Relaxed crystal structures

Ba5Ge3 (I4/mcm), relaxed in r2SCAN:
{"group": "I4/mcm", "cell": {"a": 8.585, "c": 16.566}, "sites": [["Ba", "4c", 0, 0, 0], ["Ba", "16l", 0.1824, 0.6824, 0.1412], ["Ge", "4a", 0, 0, 0.25], ["Ge", "8h", 0.3933, 0.8933, 0]]}

Ba5Ge3 (P4/ncc), relaxed in r2SCAN:
{"group": "P4/ncc", "origin": 2, "cell": {"a": 8.596, "c": 16.545}, "sites": [["Ba", "4c", 0.25, 0.25, 0.2126], ["Ba", "16g", 0.0505, 0.5844, 0.1111], ["Ge", "4c", 0.25, 0.25, 0.0068], ["Ge", "8f", 0.1424, 0.8576, 0.25]]}

Ba5Ge3 (P4/ncc), relaxed in PBEsol:
{"group": "P4/ncc", "origin": 2, "cell": {"a": 8.396, "c": 16.369}, "sites": [["Ba", "4c", 0.25, 0.25, 0.2151], ["Ba", "16g", 0.0524, 0.5841, 0.1085], ["Ge", "4c", 0.25, 0.25, 0.0099], ["Ge", "8f", 0.1419, 0.8581, 0.25]]}

Cs5Ge3 (Amm2), relaxed in r2SCAN:
{"group": "Amm2", "cell": {"a": 9.559, "b": 23.949, "c": 17.341}, "sites": [["Cs", "2a", 0, 0, 0], ["Cs", "2b", 0.5, 0, 0.4816], ["Cs", "4c", 0.265, 0, 0.2292], ["Cs", "4c", 0.3028, 0, 0.7562], ["Cs", "4d", 0, 0.1151, 0.6292], ["Cs", "4d", 0, 0.1817, 0.8377], ["Cs", "4e", 0.5, 0.1437, 0.9147], ["Cs", "8f", 0.2688, 0.1773, 0.1529], ["Cs", "8f", 0.2702, 0.162, 0.4535], ["Ge", "4c", 0.3665, 0, 0.9769], ["Ge", "4e", 0.5, 0.0532, 0.0828], ["Ge", "4e", 0.5, 0.1057, 0.6191], ["Ge", "4e", 0.5, 0.211, 0.5978], ["Ge", "8f", 0.363, 0.1703, 0.7109]]}

Cs5Ge3 (C2), relaxed in r2SCAN:
{"group": "C2", "cell": {"a": 14.805, "b": 7.384, "c": 35.618, "beta": 98.4}, "sites": [["Cs", "4c", 0.1708, 0.3925, 0.9654], ["Cs", "4c", 0.0787, 0.6593, 0.0744], ["Cs", "4c", 0.028, 0.0843, 0.1372], ["Cs", "4c", 0.6846, 0.0352, 0.2024], ["Cs", "4c", -0.038, 0.855, 0.2398], ["Cs", "4c", 0.7777, 0.8195, 0.095], ["Cs", "4c", 0.8175, 0.4276, 0.2944], ["Cs", "4c", 0.1511, 0.406, 0.3601], ["Cs", "4c", -0.0114, 0.9087, 0.4151], ["Cs", "4c", 0.8297, 0.4074, 0.4714], ["Ge", "4c", 0.0763, 0.9208, 0.9858], ["Ge", "4c", 0.0475, 0.1599, 0.0336], ["Ge", "4c", 0.9033, 0.3231, 0.2047], ["Ge", "4c", 0.7835, 0.5685, 0.1862], ["Ge", "4c", 0.9325, 0.5538, 0.1551], ["Ge", "4c", 0.8043, 0.3215, 0.1382]]}

Cs5Ge3 (P1), relaxed in r2SCAN:
{"group": "P1", "cell": {"a": 12.187, "b": 13.168, "c": 15.277, "alpha": 64.35, "beta": 82.51, "gamma": 64.63}, "sites": [["Cs", "1a", 0, 0, 0], ["Cs", "1a", -0.02, 0.7779, 0.4045], ["Cs", "1a", 0.1251, 0.0737, 0.3429], ["Cs", "1a", 0.1149, 0.2491, 0.5462], ["Cs", "1a", 0.1788, 0.6382, 0.9529], ["Cs", "1a", 0.2791, 0.2146, 0.9911], ["Cs", "1a", 0.324, 0.7438, 0.6689], ["Cs", "1a", 0.3878, 0.3142, 0.6687], ["Cs", "1a", 0.3985, 0.7296, 0.1829], ["Cs", "1a", 0.4157, 0.3504, 0.2564], ["Cs", "1a", 0.5844, 0.6318, 0.8808], ["Cs", "1a", 0.5593, 0.9786, 0.5288], ["Cs", "1a", 0.5987, 0.5359, 0.497], ["Cs", "1a", 0.5809, 0.9382, 0.8936], ["Cs", "1a", 0.6561, 0.0663, 0.1652], ["Cs", "1a", 0.8178, 0.3282, 0.1271], ["Cs", "1a", 0.8087, 0.2039, 0.723], ["Cs", "1a", 0.8732, 0.5494, 0.2522], ["Cs", "1a", 0.9196, 0.9391, 0.6295], ["Cs", "1a", 0.9291, 0.4339, 0.7729], ["Ge", "1a", 0.141, 0.9735, 0.774], ["Ge", "1a", 0.2024, 0.1155, 0.8123], ["Ge", "1a", 0.304, 0.8793, 0.9101], ["Ge", "1a", 0.3504, 0.9773, 0.7321], ["Ge", "1a", 0.4871, 0.3786, 0.9666], ["Ge", "1a", 0.5476, 0.4288, 0.7895], ["Ge", "1a", 0.5788, 0.2078, 0.9048], ["Ge", "1a", 0.6441, 0.2333, 0.5012], ["Ge", "1a", 0.6544, 0.3872, 0.3288], ["Ge", "1a", 0.7129, 0.2981, 0.9295], ["Ge", "1a", 0.7569, 0.1509, 0.376], ["Ge", "1a", 0.8454, 0.254, 0.4416]]}

Cs5Ge3 (P-4b2), relaxed in r2SCAN:
{"group": "P-4b2", "cell": {"a": 11.305, "c": 33.285}, "sites": [["Cs", "4g", 0.3812, 0.8812, 0], ["Cs", "8i", 0.2485, 0.1415, 0.0721], ["Cs", "8i", 0.1179, 0.876, 0.1409], ["Cs", "8i", 0.634, 0.2087, 0.2311], ["Cs", "8i", 0.755, 0.9231, 0.3633], ["Cs", "4h", 0.332, 0.832, 0.5], ["Ge", "8i", 0.9407, 0.0969, 0.027], ["Ge", "8i", 0.5592, 0.0974, 0.1166], ["Ge", "8i", 0.5971, 0.9401, 0.1707]]}

Cs5Ge3 (C2), relaxed in r2SCAN:
{"group": "C2", "cell": {"a": 14.886, "b": 7.46, "c": 69.254, "beta": 87.71}, "sites": [["Cs", "4c", 0.16, 0.3882, 0.1121], ["Cs", "4c", 0.7878, 0.3925, 0.1483], ["Cs", "4c", 0.0183, 0.6618, 0.1682], ["Cs", "4c", 0.9293, 0.6656, 0.0928], ["Cs", "4c", 0.9376, 0.0853, 0.2001], ["Cs", "4c", 0.0131, 0.0816, 0.0613], ["Cs", "4c", 0.5654, 0.0342, 0.2328], ["Cs", "4c", 0.3942, 0.0029, 0.0278], ["Cs", "4c", 0.8245, 0.8533, 0.2518], ["Cs", "4c", 0.147, 0.8859, 0.0116], ["Cs", "4c", 0.7072, 0.8188, 0.1785], ["Cs", "4c", 0.242, 0.8241, 0.0845], ["Cs", "4c", 0.6558, 0.4269, 0.2797], ["Cs", "4c", 0.9582, 0.403, 0.3124], ["Cs", "4c", 0.7713, 0.9079, 0.3412], ["Cs", "4c", 0.5859, 0.407, 0.3697], ["Cs", "4c", 0.9003, 0.4071, 0.399], ["Cs", "4c", 0.7148, 0.9074, 0.4276], ["Cs", "4c", 0.5291, 0.4072, 0.4565], ["Cs", "4c", 0.843, 0.4072, 0.4855], ["Ge", "4c", 0.0559, 0.9255, 0.1236], ["Ge", "4c", 0.8909, 0.9275, 0.1379], ["Ge", "4c", 0.0061, 0.1639, 0.1477], ["Ge", "4c", 0.9422, 0.1628, 0.1135], ["Ge", "4c", 0.7826, 0.3231, 0.2343], ["Ge", "4c", 0.1617, 0.3578, 0.0256], ["Ge", "4c", 0.672, 0.5663, 0.2248], ["Ge", "4c", 0.2782, 0.5708, 0.039], ["Ge", "4c", 0.8342, 0.55, 0.2089], ["Ge", "4c", 0.1172, 0.55, 0.0546], ["Ge", "4c", 0.7138, 0.3201, 0.2005], ["Ge", "4c", 0.2328, 0.2973, 0.0587]]}
